Relaxed structures from a DFT study of an ordered monolayer of the amine C10H6F17N (R-NH2 → RNH2*, R = 1H,1H,2H,2H-perfluorodecyl) on bare Cu2O(111)

They can include metastable forms, forms that only their symmetry keeps from distorting, and reference structures, such as a clean host or a free molecule. Many lattices were held, and may come from another functional. Learned potentials proposed many of the starting structures, and made any amorphous part.

A slab (10 C, 16 Cu, 17 F, 6 H, 1 N and 8 O atoms), relaxed in rev-vdW-DF2 with the first 12 atoms held:
58
Lattice="2.9912 -5.1809 0 2.9912 5.1809 0 0 0 42" pbc="T T F"
O 3.5 1.739 1
Cu 1.951 -2.578 1.627
Cu 3.378 0.077 1.687
Cu 2.124 2.662 1.716
O 3.496 -1.709 2.111
Cu 0.98 -0.497 2.224
O 2.842 -4.786 3.472
Cu 3.041 -1.505 3.914
Cu 1.334 1.229 4.211
Cu 4.325 1.218 4.158
Cu 2.772 3.872 4.253
O 2.842 2.11 4.836
O 2.77 -1.346 5.774
Cu 2.786 -3.057 6.537
Cu 1.288 -0.481 6.519
Cu 4.266 -0.495 6.522
Cu 2.829 2.081 6.681
O 2.775 -4.798 7.226
O 2.828 2.066 8.53
Cu 4.253 -2.171 8.942
Cu 1.431 -2.256 8.98
Cu 2.862 0.249 8.959
Cu 5.801 0.289 9.088
O 2.824 -1.384 9.807
H 1.703 1.415 10.936
H 0.664 -0.826 11.016
N 0.119 0.052 10.998
H 5.221 -0.121 11.5
C 0.905 1.132 11.642
H 3.245 -3.172 11.765
F 3.569 1.881 12.546
H 2.091 -0.258 12.819
C 1.538 0.687 12.965
C 2.528 1.725 13.455
F 1.923 2.965 13.566
H 0.779 0.525 13.747
F 2.112 -2.454 14.647
F 3.917 0.221 14.63
C 3.166 1.354 14.831
C 4.077 2.435 15.51
F 2.144 1.052 15.69
F 3.337 3.563 15.708
F 2.515 -4.265 16.66
F 3.558 -1.692 16.79
C 4.697 1.99 16.888
C 2.541 -2.076 17.619
F 3.679 1.614 17.716
F 1.727 -1.008 17.85
F 0.988 1.587 18.781
F 5.031 -1.032 18.914
C 3.16 -2.523 18.994
C 3.991 -1.408 19.718
F 2.147 -2.9 19.828
F 3.191 -0.327 19.945
F 2.432 2.292 20.967
C 4.603 -1.824 21.097
F 5.324 -0.779 21.566
F 3.635 -2.119 21.989

A slab (10 C, 16 Cu, 17 F, 6 H, 1 N and 8 O atoms), relaxed in rev-vdW-DF2 with the first 12 atoms held:
58
Lattice="2.9912 -5.1809 0 2.9912 5.1809 0 0 0 42" pbc="T T F"
O 3.5 1.739 1
Cu 1.951 -2.578 1.627
Cu 3.378 0.077 1.687
Cu 2.124 2.662 1.716
O 3.496 -1.709 2.111
Cu 0.98 -0.497 2.224
O 2.842 -4.786 3.472
Cu 3.041 -1.505 3.914
Cu 1.334 1.229 4.211
Cu 4.325 1.218 4.158
Cu 2.772 3.872 4.253
O 2.842 2.11 4.836
O 2.764 -1.343 5.773
Cu 2.765 -3.055 6.53
Cu 1.281 -0.483 6.52
Cu 4.257 -0.488 6.518
Cu 2.775 2.091 6.682
O 2.769 -4.795 7.221
O 2.712 2.099 8.531
Cu 1.316 -2.191 8.95
Cu 4.118 -2.197 8.965
Cu 2.66 0.291 8.984
Cu 5.676 0.418 9.082
O 2.718 -1.352 9.81
H 4.312 0.283 11.032
N 5.344 0.315 10.997
H 2.721 3.44 10.984
H 2.651 -4.002 11.47
H 1.009 -0.769 11.733
C 2.909 4.292 11.658
F 2.274 1.648 12.663
H 4.152 -1.18 12.919
C 5.253 -1.17 13.018
C 2.686 2.651 13.535
F 4.066 2.56 13.604
H 5.522 -0.406 13.766
F 3.719 -2.923 14.792
F 2.297 -0.045 14.792
C 2.091 2.324 14.941
C 2.578 1.003 15.631
F 3.93 1.077 15.8
F 2.389 3.377 15.765
F 0.57 0.556 16.832
F 2.278 -1.641 16.959
C 1.91 0.716 17.029
C 2.464 -0.556 17.771
F 2.117 1.8 17.833
F 3.799 -0.385 17.985
F 3.43 4.153 18.955
F 2.105 -3.221 19.111
C 1.777 -0.851 19.156
C 2.328 -2.121 19.891
F 1.965 0.227 19.974
F 3.67 -1.982 20.093
F 3.339 2.605 21.186
C 1.684 -2.412 21.289
F 2.226 -3.556 21.767
F 1.941 -1.412 22.158

A slab (10 C, 16 Cu, 17 F, 6 H, 1 N and 8 O atoms), relaxed in rev-vdW-DF2 with the first 12 atoms held:
58
Lattice="2.9912 -5.1809 0 2.9912 5.1809 0 0 0 42" pbc="T T F"
O 3.5 1.739 1
Cu 1.951 -2.578 1.627
Cu 3.378 0.077 1.687
Cu 2.124 2.662 1.716
O 3.496 -1.709 2.111
Cu 0.98 -0.497 2.224
O 2.842 -4.786 3.472
Cu 3.041 -1.505 3.914
Cu 1.334 1.229 4.211
Cu 4.325 1.218 4.158
Cu 2.772 3.872 4.253
O 2.842 2.11 4.836
O 2.77 -1.344 5.775
Cu 2.784 -3.054 6.538
Cu 1.286 -0.478 6.514
Cu 4.264 -0.492 6.522
Cu 2.82 2.09 6.681
O 2.775 -4.796 7.226
O 2.802 2.094 8.53
Cu 4.227 -2.154 8.944
Cu 1.393 -2.217 8.984
Cu 2.814 0.291 8.987
Cu 2.829 -4.892 9.086
O 2.799 -1.355 9.797
N 3 -5.074 11.016
H 0.645 -0.696 11.134
H 1.509 1.549 11.212
H 5.073 -0.16 11.399
H 2.868 -3.029 11.487
C 3.541 -3.873 11.699
F 2.987 0.433 12.859
C 0.739 1.194 13.212
F 1.483 -1.069 13.503
H 3.971 -2.981 13.596
C 1.856 0.262 13.643
H 2.805 -4.309 13.717
F 4.275 -0.774 14.967
C 2.278 0.519 15.125
F 2.914 1.734 15.145
C 3.208 -0.543 15.801
F 2.505 -1.703 15.938
F 1.134 0.614 15.872
F 4.592 0.963 17.025
C 3.762 -0.103 17.21
F 2.588 3.541 17.178
C 4.554 -1.221 17.979
F 2.703 0.284 17.98
F 3.712 -2.269 18.21
F 3.026 -4.906 19.14
F 4.002 2.88 19.344
C 5.159 -0.764 19.357
C 2.955 3.295 20.119
F 4.139 -0.338 20.158
F 2.126 2.237 20.352
F 1.426 -0.43 21.36
C 3.551 3.726 21.501
F 4.214 2.666 22.018
F 2.574 4.087 22.359

A slab (16 Cu and 8 O atoms), relaxed in rev-vdW-DF2 with the first 12 atoms held:
24
Lattice="2.9912 -5.1809 0 2.9912 5.1809 0 0 0 42" pbc="T T F"
O 3.5 1.739 1
Cu 1.951 -2.578 1.627
Cu 3.378 0.077 1.687
Cu 2.124 2.662 1.716
O 3.496 -1.709 2.111
Cu 0.98 -0.497 2.224
O 2.842 -4.786 3.472
Cu 3.041 -1.505 3.914
Cu 1.334 1.229 4.211
Cu 4.325 1.218 4.158
Cu 2.772 3.872 4.253
O 2.842 2.11 4.836
O 2.765 -1.398 5.767
Cu 1.265 -0.528 6.45
Cu 4.282 -0.496 6.396
Cu 2.774 -3.11 6.512
Cu 2.792 1.858 6.693
O 5.775 0.343 7.192
O 2.753 1.447 8.533
Cu 2.536 4.3 8.632
Cu 2.85 -0.352 9.032
Cu 4.22 -2.838 9.105
Cu 4.241 2.437 9.05
O 2.751 -2.013 9.778

A slab (20 C, 48 Cu, 34 F, 12 H, 2 N and 24 O atoms), relaxed in rev-vdW-DF2 with the first 36 atoms held:
140
Lattice="8.9736 5.1809 0 0 10.3618 0 0 0 42" pbc="T T F"
O 0.509 6.92 1
O 6.491 6.92 1
O 3.5 12.101 1
Cu 1.951 7.784 1.627
Cu 7.934 7.784 1.627
Cu 4.942 12.965 1.627
Cu 2.124 2.662 1.716
Cu 0.387 5.258 1.687
Cu 6.369 5.258 1.687
Cu 5.116 7.843 1.716
Cu 3.378 10.439 1.687
Cu 8.107 13.024 1.716
O 0.505 3.472 2.111
O 3.496 8.653 2.111
O 6.487 13.834 2.111
Cu 3.972 4.684 2.224
Cu 0.98 9.865 2.224
Cu 6.963 9.865 2.224
O 2.842 5.576 3.472
O 8.824 5.576 3.472
O 5.833 10.757 3.472
Cu 0.05 3.676 3.914
Cu 6.032 3.676 3.914
Cu 3.041 8.857 3.914
Cu 1.334 1.229 4.211
Cu 1.334 6.399 4.158
Cu 4.325 6.41 4.211
Cu 7.316 6.399 4.158
Cu 4.325 11.579 4.158
Cu 7.316 11.591 4.211
Cu 2.772 3.872 4.253
Cu 5.763 9.053 4.253
Cu 8.754 14.234 4.253
O 2.842 2.11 4.836
O 5.833 7.291 4.836
O 8.824 12.472 4.836
O 5.721 3.763 5.768
O 2.78 9.003 5.784
O 8.752 9.069 5.768
Cu 7.215 4.664 6.449
Cu 1.262 9.891 6.425
Cu 1.278 4.712 6.527
Cu 4.263 4.657 6.522
Cu 2.804 7.286 6.536
Cu 8.747 7.34 6.476
Cu 4.278 9.833 6.558
Cu 7.264 9.886 6.557
Cu 5.741 12.425 6.553
Cu 2.771 2.012 6.683
Cu 5.809 7.252 6.681
Cu 8.822 12.43 6.684
O 8.711 5.581 7.081
O 2.79 5.551 7.25
O 5.759 10.714 7.31
O 2.719 1.921 8.538
O 5.791 7.199 8.529
O 8.823 12.412 8.54
Cu 4.297 2.834 8.922
Cu 5.802 5.362 8.855
Cu 4.162 8.076 8.869
Cu 7.364 8.11 8.946
Cu 0.087 10.32 8.904
Cu 1.179 2.821 9.037
Cu 8.786 10.607 8.99
Cu 7.285 13.357 8.962
Cu 2.832 5.61 9.11
Cu 2.656 10.519 9.122
Cu 1.336 8.153 9.157
Cu 5.656 10.55 9.167
O 5.74 3.702 9.626
O 8.775 8.951 9.755
O 2.843 8.87 9.923
N 2.695 5.681 11.04
H 5.212 6.721 11.021
H 4.567 9.488 10.972
N 5.374 10.134 11.044
H 1.881 5.084 11.253
H 2.412 6.643 11.285
H 4.314 4.378 11.407
H 6.183 9.589 11.373
H 6.604 12.549 11.425
H 4.198 11.779 11.602
C 3.848 5.254 11.887
F 6.771 4.926 12.027
C 4.883 6.377 12.018
F 7.553 7.589 12.012
C 5.02 11.187 12.037
C 6.175 12.131 12.352
F 7.903 10.472 12.458
F 8.936 13.017 12.497
H 4.457 7.236 12.566
C 6.1 5.87 12.772
H 3.483 4.976 12.885
H 5.785 12.978 12.938
H 4.644 10.717 12.963
F 0.08 0.384 13.167
F 1.014 2.926 13.242
C 7.132 6.976 13.162
C 7.269 11.48 13.174
C 8.362 12.494 13.629
F 2.216 8.283 13.829
F 5.697 5.245 13.94
F 1.179 5.751 13.883
C 8.392 6.469 13.949
F 6.472 7.907 13.926
F 6.739 10.888 14.304
F 7.725 13.495 14.31
C 0.459 2.392 14.372
F 3.337 3.36 14.617
C 0.529 6.759 14.552
F 2.278 11.218 14.595
C 1.607 7.825 14.97
F 7.953 5.852 15.085
F 8.778 8.552 15.058
C 1.621 1.839 15.286
F 3.425 6.315 15.27
F 4.305 8.971 15.308
F 0.973 8.86 15.587
C 2.691 2.896 15.734
F 8.938 11.432 15.682
C 2.729 7.289 15.934
F 4.477 11.713 16.075
F 5.538 3.895 16.191
F 2.056 3.936 16.345
F 1.068 1.309 16.413
C 3.749 8.386 16.411
F 5.62 6.906 16.644
C 3.782 2.339 16.716
F 6.556 9.515 16.749
F 2.145 6.749 17.039
F 3.065 9.329 17.121
C 4.836 3.379 17.219
C 4.909 7.853 17.321
C 5.933 8.939 17.797
F 3.182 12.187 17.825
F 4.24 4.383 17.899
F 5.691 13.102 18.049
F 4.37 7.292 18.442
F 5.323 9.897 18.529
F 6.86 8.328 18.569

A slab (20 C, 48 Cu, 34 F, 12 H, 2 N and 24 O atoms), relaxed in rev-vdW-DF2 with the first 36 atoms held:
140
Lattice="-2.9912 15.5427 0 -5.9824 0 0 0 0 42" pbc="T T F"
O -2.482 1.739 1
O -5.474 6.92 1
O -2.482 12.101 1
Cu -1.04 2.603 1.627
Cu -4.031 7.784 1.627
Cu -7.022 12.965 1.627
Cu -2.604 0.077 1.687
Cu -3.858 2.662 1.716
Cu -5.595 5.258 1.687
Cu -6.849 7.843 1.716
Cu -2.604 10.439 1.687
Cu -3.858 13.024 1.716
O -5.477 3.472 2.111
O -2.486 8.653 2.111
O -5.477 13.834 2.111
Cu -2.011 4.684 2.224
Cu -5.002 9.865 2.224
Cu -7.993 15.046 2.224
O -0.15 0.395 3.472
O -3.141 5.576 3.472
O -6.132 10.757 3.472
Cu -5.933 3.676 3.914
Cu -2.941 8.857 3.914
Cu -5.933 14.038 3.914
Cu -4.649 1.229 4.211
Cu -1.657 1.218 4.158
Cu -4.649 6.399 4.158
Cu -1.658 6.41 4.211
Cu -7.64 11.579 4.158
Cu -4.649 11.591 4.211
Cu -3.211 3.872 4.253
Cu -6.202 9.053 4.253
Cu -3.211 14.234 4.253
O -3.14 2.11 4.836
O -6.132 7.291 4.836
O -3.14 12.472 4.836
O -3.305 9 5.75
O -6.184 3.846 5.776
O -6.142 14.219 5.783
Cu -4.8 9.874 6.446
Cu -6.209 12.468 6.431
Cu -6.151 2.135 6.537
Cu -4.693 4.703 6.531
Cu -1.685 4.712 6.519
Cu -3.238 7.296 6.528
Cu -7.805 9.864 6.483
Cu -7.623 15.09 6.513
Cu -4.646 15.071 6.52
Cu -3.121 2.108 6.684
Cu -6.21 7.283 6.684
Cu -3.041 12.555 6.693
O -6.305 10.737 7.136
O -0.153 0.393 7.234
O -3.187 5.566 7.243
O -3.097 2.123 8.537
O -6.301 7.333 8.536
O -2.863 12.646 8.556
Cu -1.91 8.262 8.813
Cu -5.594 11.336 8.795
Cu -4.777 8.337 8.887
Cu -2.97 0.329 9.021
Cu -4.673 3.034 8.959
Cu -1.538 3.051 8.981
Cu -6.194 5.528 8.979
Cu -3.15 10.861 8.992
Cu -6.018 0.419 9.09
Cu -3.119 5.567 9.107
Cu -7.23 13.377 9.135
Cu -4.414 13.457 9.202
O -3.311 9.156 9.579
O -6.084 3.88 9.78
O -5.862 14.288 9.952
N -5.721 0.439 11.004
N -3.249 5.437 11.037
H -4.862 0.994 11.107
H -4.135 4.92 11.154
H -7.365 7.458 11.168
H -3.876 7.433 11.331
H -8.474 15.028 11.309
H -1.181 1.925 11.359
H -2.505 4.807 11.372
H -1.648 0.28 11.852
C -0.82 1.006 11.852
C -3.289 6.675 11.872
C -1.878 7.211 12.124
F -5.755 9.126 12.254
F -2.65 9.456 12.334
F -4.471 2.565 12.53
H -1.258 6.466 12.657
H -3.784 6.461 12.831
F -6.772 11.416 12.934
F -6.337 3.668 13.027
C -1.946 8.464 12.975
C -0.382 1.304 13.292
C -5.563 2.587 13.399
C -6.549 9.076 13.367
H -5.766 0.476 13.703
H -1.268 1.421 13.937
C -6.647 10.528 13.967
F -4.747 13.104 14.011
F -3.195 4.235 14.115
F -2.613 8.186 14.159
F -4.286 10.578 14.197
F -5.948 8.246 14.282
F -5.092 5.214 14.749
C -4.997 2.848 14.832
F -7.748 10.614 14.766
C -5.422 10.957 14.832
C -4.225 4.198 15.024
F -4.155 1.806 15.134
C -5.349 12.511 15.088
F -6.61 13.019 15.214
F -2.995 14.523 15.591
F -6.051 2.825 15.705
F -1.795 5.817 15.737
F -5.084 15.195 15.942
F -5.498 10.322 16.042
F -3.731 6.803 16.231
C -3.601 4.431 16.449
C -4.547 12.892 16.381
C -4.081 14.388 16.409
F -3.435 12.107 16.468
C -2.866 5.816 16.59
F -2.703 3.43 16.685
F -1.909 8.403 17.321
F -4.594 4.368 17.383
F -6.161 7.03 17.537
F -5.34 12.665 17.469
F -6.069 0.582 17.674
C -3.671 14.918 17.821
C -2.34 6.144 18.03
C -7.365 7.39 18.068
F -2.795 14.07 18.404
F -1.659 5.067 18.519
F -4.75 15.064 18.616
F -3.412 6.391 18.839
F -6.11 8.878 19.422
C -7.094 7.954 19.501
F -2.215 8.543 20.006
F -6.698 6.965 20.333

A slab (20 C, 48 Cu, 34 F, 12 H, 2 N and 24 O atoms), relaxed in rev-vdW-DF2 with the first 36 atoms held:
140
Lattice="8.9736 5.1809 0 0 10.3618 0 0 0 42" pbc="T T F"
O 0.509 6.92 1
O 6.491 6.92 1
O 3.5 12.101 1
Cu 1.951 7.784 1.627
Cu 7.934 7.784 1.627
Cu 4.942 12.965 1.627
Cu 2.124 2.662 1.716
Cu 0.387 5.258 1.687
Cu 6.369 5.258 1.687
Cu 5.116 7.843 1.716
Cu 3.378 10.439 1.687
Cu 8.107 13.024 1.716
O 0.505 3.472 2.111
O 3.496 8.653 2.111
O 6.487 13.834 2.111
Cu 3.972 4.684 2.224
Cu 0.98 9.865 2.224
Cu 6.963 9.865 2.224
O 2.842 5.576 3.472
O 8.824 5.576 3.472
O 5.833 10.757 3.472
Cu 0.05 3.676 3.914
Cu 6.032 3.676 3.914
Cu 3.041 8.857 3.914
Cu 1.334 1.229 4.211
Cu 1.334 6.399 4.158
Cu 4.325 6.41 4.211
Cu 7.316 6.399 4.158
Cu 4.325 11.579 4.158
Cu 7.316 11.591 4.211
Cu 2.772 3.872 4.253
Cu 5.763 9.053 4.253
Cu 8.754 14.234 4.253
O 2.842 2.11 4.836
O 5.833 7.291 4.836
O 8.824 12.472 4.836
O 5.724 3.762 5.769
O 2.78 8.998 5.784
O 8.751 9.068 5.768
Cu 1.265 9.889 6.428
Cu 1.279 4.709 6.529
Cu 4.264 4.654 6.52
Cu 7.218 4.663 6.45
Cu 2.804 7.281 6.537
Cu 8.749 7.339 6.48
Cu 4.276 9.828 6.56
Cu 7.262 9.882 6.558
Cu 5.742 12.422 6.552
Cu 2.77 2.006 6.683
Cu 5.81 7.248 6.681
Cu 8.824 12.423 6.684
O 8.715 5.581 7.085
O 2.791 5.547 7.252
O 5.758 10.71 7.311
O 2.717 1.904 8.536
O 5.793 7.189 8.529
O 8.826 12.399 8.54
Cu 5.805 5.35 8.848
Cu 4.295 2.819 8.915
Cu 4.163 8.066 8.871
Cu 7.363 8.102 8.946
Cu 0.063 10.284 8.904
Cu 1.183 2.814 9.035
Cu 8.791 10.595 8.993
Cu 7.288 13.345 8.959
Cu 2.855 5.598 9.113
Cu 2.651 10.5 9.116
Cu 1.337 8.136 9.164
Cu 5.647 10.542 9.167
O 5.739 3.688 9.617
O 8.777 8.938 9.753
O 2.843 8.855 9.927
N 2.74 5.666 11.045
H 5.256 6.706 11.033
H 4.555 9.488 10.977
N 5.369 10.125 11.045
H 1.923 5.077 11.264
H 2.469 6.63 11.294
H 4.359 4.356 11.389
H 6.175 9.57 11.365
H 6.614 12.542 11.428
H 4.214 11.778 11.623
C 3.896 5.225 11.883
F 6.826 4.895 11.993
C 4.934 6.344 12.027
F 7.635 7.526 12.017
C 5.034 11.177 12.046
F 7.942 10.464 12.388
C 6.199 12.11 12.356
F 8.965 13 12.5
H 4.515 7.192 12.595
C 6.159 5.823 12.76
H 3.533 4.933 12.878
H 4.665 10.706 12.974
H 5.823 12.948 12.963
C 7.308 11.441 13.144
F 0.116 0.293 13.219
F 1.092 2.82 13.237
C 7.194 6.922 13.163
C 8.398 12.449 13.622
F 1.215 5.701 13.845
F 2.25 8.236 13.818
F 5.764 5.173 13.918
F 6.534 7.861 13.915
C 8.438 6.409 13.973
F 6.796 10.805 14.259
F 7.759 13.432 14.329
C 0.521 2.323 14.376
C 0.569 6.7 14.532
F 3.359 3.329 14.648
F 2.331 11.146 14.63
C 1.65 7.762 14.958
F 8.854 8.511 15.032
F 7.978 5.827 15.119
F 3.468 6.246 15.224
C 1.67 1.773 15.309
F 4.345 8.907 15.282
F 1.02 8.785 15.596
F 0.011 6.178 15.657
C 2.737 2.83 15.763
C 2.781 7.214 15.907
F 4.56 11.673 16.03
F 5.562 3.875 16.216
F 1.105 1.252 16.434
F 2.1 3.847 16.411
C 3.807 8.306 16.385
F 5.675 6.816 16.573
C 3.851 2.261 16.712
F 6.616 9.43 16.674
F 2.209 6.662 17.012
F 3.133 9.239 17.119
C 4.891 3.306 17.237
C 4.983 7.762 17.27
C 6.022 8.841 17.731
F 3.274 12.057 17.808
F 4.287 4.27 17.966
F 5.776 13.018 18.027
F 4.462 7.197 18.397
F 6.972 8.219 18.467
F 5.435 9.788 18.494

A slab (48 Cu and 24 O atoms), relaxed in rev-vdW-DF2 with the first 36 atoms held:
72
Lattice="8.9736 5.1809 0 0 10.3618 0 0 0 42" pbc="T T F"
O 0.509 6.92 1
O 6.491 6.92 1
O 3.5 12.101 1
Cu 1.951 7.784 1.627
Cu 7.934 7.784 1.627
Cu 4.942 12.965 1.627
Cu 2.124 2.662 1.716
Cu 0.387 5.258 1.687
Cu 6.369 5.258 1.687
Cu 5.116 7.843 1.716
Cu 3.378 10.439 1.687
Cu 8.107 13.024 1.716
O 0.505 3.472 2.111
O 3.496 8.653 2.111
O 6.487 13.834 2.111
Cu 3.972 4.684 2.224
Cu 0.98 9.865 2.224
Cu 6.963 9.865 2.224
O 2.842 5.576 3.472
O 8.824 5.576 3.472
O 5.833 10.757 3.472
Cu 0.05 3.676 3.914
Cu 6.032 3.676 3.914
Cu 3.041 8.857 3.914
Cu 1.334 1.229 4.211
Cu 1.334 6.399 4.158
Cu 4.325 6.41 4.211
Cu 7.316 6.399 4.158
Cu 4.325 11.579 4.158
Cu 7.316 11.591 4.211
Cu 2.772 3.872 4.253
Cu 5.763 9.053 4.253
Cu 8.754 14.234 4.253
O 2.842 2.11 4.836
O 5.833 7.291 4.836
O 8.824 12.472 4.836
O 5.719 3.792 5.762
O 8.755 8.95 5.77
O 2.756 9.02 5.762
Cu 1.277 4.674 6.439
Cu 4.233 4.726 6.405
Cu 1.229 9.896 6.389
Cu 4.296 9.889 6.384
Cu 7.23 4.63 6.47
Cu 8.757 7.24 6.521
Cu 2.772 7.306 6.498
Cu 7.268 9.832 6.465
Cu 5.759 12.443 6.508
Cu 2.801 1.854 6.695
Cu 5.756 7.074 6.691
Cu 8.824 12.266 6.691
O 8.699 5.512 7.206
O 2.743 5.58 7.173
O 5.793 10.714 7.185
O 5.718 6.725 8.539
O 2.786 11.798 8.54
O 8.827 11.949 8.542
Cu 2.923 4.344 8.623
Cu 0.16 9.601 8.699
Cu 5.463 9.564 8.661
Cu 1.292 2.452 9.011
Cu 5.631 4.916 8.999
Cu 7.239 7.718 8.987
Cu 8.838 10.138 8.978
Cu 7.301 12.921 8.997
Cu 2.79 10.021 9.136
Cu 4.296 12.748 9.068
Cu 1.358 7.606 9.215
Cu 4.23 7.59 9.21
O 8.771 8.452 9.648
O 5.765 13.605 9.703
O 2.8 8.393 9.981

A slab (10 C, 32 Cu, 17 F, 6 H, 1 N and 16 O atoms), relaxed in rev-vdW-DF2 with the first 24 atoms held:
82
Lattice="0 10.3618 0 -5.9824 0 0 0 0 42" pbc="T T F"
O -2.482 1.739 1
O -5.474 6.92 1
Cu -1.04 2.603 1.627
Cu -4.031 7.784 1.627
Cu -2.604 0.077 1.687
Cu -3.858 2.662 1.716
Cu -5.595 5.258 1.687
Cu -0.867 7.843 1.716
O -5.477 3.472 2.111
O -2.486 8.653 2.111
Cu -2.011 4.684 2.224
Cu -5.002 9.865 2.224
O -0.15 0.395 3.472
O -3.141 5.576 3.472
Cu -5.933 3.676 3.914
Cu -2.941 8.857 3.914
Cu -4.649 1.229 4.211
Cu -1.657 1.218 4.158
Cu -4.649 6.399 4.158
Cu -1.658 6.41 4.211
Cu -3.211 3.872 4.253
Cu -0.219 9.053 4.253
O -3.14 2.11 4.836
O -0.149 7.291 4.836
O -0.339 3.903 5.75
O -3.168 8.982 5.78
Cu -0.244 2.156 6.41
Cu -1.66 9.877 6.433
Cu -4.843 4.741 6.539
Cu -1.831 4.742 6.521
Cu -4.64 9.874 6.487
Cu -3.247 7.281 6.553
Cu -3.355 2.139 6.685
Cu -0.203 7.376 6.683
O -0.156 0.416 7.09
O -3.337 5.559 7.292
O -3.64 2.213 8.532
O -0.259 7.509 8.532
Cu -0.972 0.855 8.756
Cu -5.269 3.04 8.922
Cu -0.439 5.679 8.894
Cu -2.08 3.101 9.033
Cu -4.661 8.388 8.966
Cu -1.754 8.527 8.986
Cu -3.383 0.48 9.139
Cu -3.336 5.863 9.13
O -0.643 4.028 9.665
O -3.245 9.169 9.845
N -3.201 6.313 11.007
H -3.057 7.338 10.985
H -4.697 4.056 11.118
H -2.33 5.891 11.355
H -5.218 6.503 11.544
F -4.282 1.782 11.874
C -4.316 6.021 11.954
C -4.597 4.53 12.109
F -2.291 3.928 12.308
F -1.758 1.271 12.402
H -5.563 4.385 12.62
F -1.478 8.904 12.82
C -3.544 3.801 12.907
H -4.1 6.48 12.93
C -3.821 2.273 13.067
F -3.881 9.798 13.248
C -2.572 1.426 13.489
F -1.349 6.335 13.66
C -2.924 0.002 14.04
F -4.81 2.115 14.002
C -1.685 9.398 14.08
F -3.425 4.34 14.174
F -1.893 2.104 14.462
F -5.648 7.491 14.519
F -0.581 10.095 14.468
C -0.911 6.999 14.774
F -3.154 7.729 14.967
C -1.873 8.191 15.066
F -3.416 0.132 15.308
F -0.175 4.847 15.454
C -0.784 5.955 15.934
F -1.655 8.623 16.34
F -2.001 5.618 16.41
F -0.037 6.456 16.939

A slab (10 C, 32 Cu, 17 F, 6 H, 1 N and 16 O atoms), relaxed in rev-vdW-DF2 with the first 24 atoms held:
82
Lattice="0 10.3618 0 -5.9824 0 0 0 0 42" pbc="T T F"
O -2.482 1.739 1
O -5.474 6.92 1
Cu -1.04 2.603 1.627
Cu -4.031 7.784 1.627
Cu -2.604 0.077 1.687
Cu -3.858 2.662 1.716
Cu -5.595 5.258 1.687
Cu -0.867 7.843 1.716
O -5.477 3.472 2.111
O -2.486 8.653 2.111
Cu -2.011 4.684 2.224
Cu -5.002 9.865 2.224
O -0.15 0.395 3.472
O -3.141 5.576 3.472
Cu -5.933 3.676 3.914
Cu -2.941 8.857 3.914
Cu -4.649 1.229 4.211
Cu -1.657 1.218 4.158
Cu -4.649 6.399 4.158
Cu -1.658 6.41 4.211
Cu -3.211 3.872 4.253
Cu -0.219 9.053 4.253
O -3.14 2.11 4.836
O -0.149 7.291 4.836
O -0.312 3.902 5.76
O -3.195 8.975 5.77
Cu -0.238 2.143 6.391
Cu -1.686 9.861 6.431
Cu -4.803 4.737 6.534
Cu -1.806 4.733 6.543
Cu -4.663 9.877 6.473
Cu -3.242 7.278 6.572
Cu -3.354 2.204 6.683
Cu -0.233 7.283 6.682
O -0.187 0.402 7.088
O -3.309 5.557 7.322
O -3.643 2.32 8.532
O -0.294 7.34 8.534
Cu -0.952 1.027 8.709
Cu -1.832 8.357 8.812
Cu -4.703 8.275 8.872
Cu -3.404 0.535 8.978
Cu -0.464 5.552 9.016
Cu -5.265 3.046 9.096
Cu -2.092 3.13 9.178
Cu -3.498 5.585 9.185
O -3.281 9.189 9.565
O -0.643 3.958 9.921
N -3.701 5.419 11.116
H -2.655 7.858 11.078
H -3.856 4.413 11.27
H -4.58 5.873 11.404
H -1.643 5.523 11.534
F -0.933 9.925 11.544
C -2.579 5.879 11.991
C -2.624 7.399 12.085
F -0.246 7.527 12.281
H -3.537 7.732 12.604
F -5.259 1.519 12.666
C -1.446 7.979 12.82
C -1.418 9.544 12.768
F -2.704 9.997 12.892
F -1.423 1.965 13.041
H -2.67 5.423 12.99
F -5.976 4.217 13.523
C -0.294 1.409 13.571
C -0.557 10.245 13.865
F -5.334 9.609 13.96
F -3.98 3.492 14.166
F -1.445 7.589 14.151
F -4.678 6.488 14.456
C -5.285 3.64 14.554
C -5.89 2.222 14.854
F -1.206 10.142 15.064
F -4.969 1.509 15.565
F -1.029 2.392 15.614
F -3.149 5.581 15.749
C -4.457 5.887 15.654
C -5.34 4.606 15.787
F -0.642 5.017 15.959
F -4.776 6.752 16.636
F -4.929 3.935 16.902
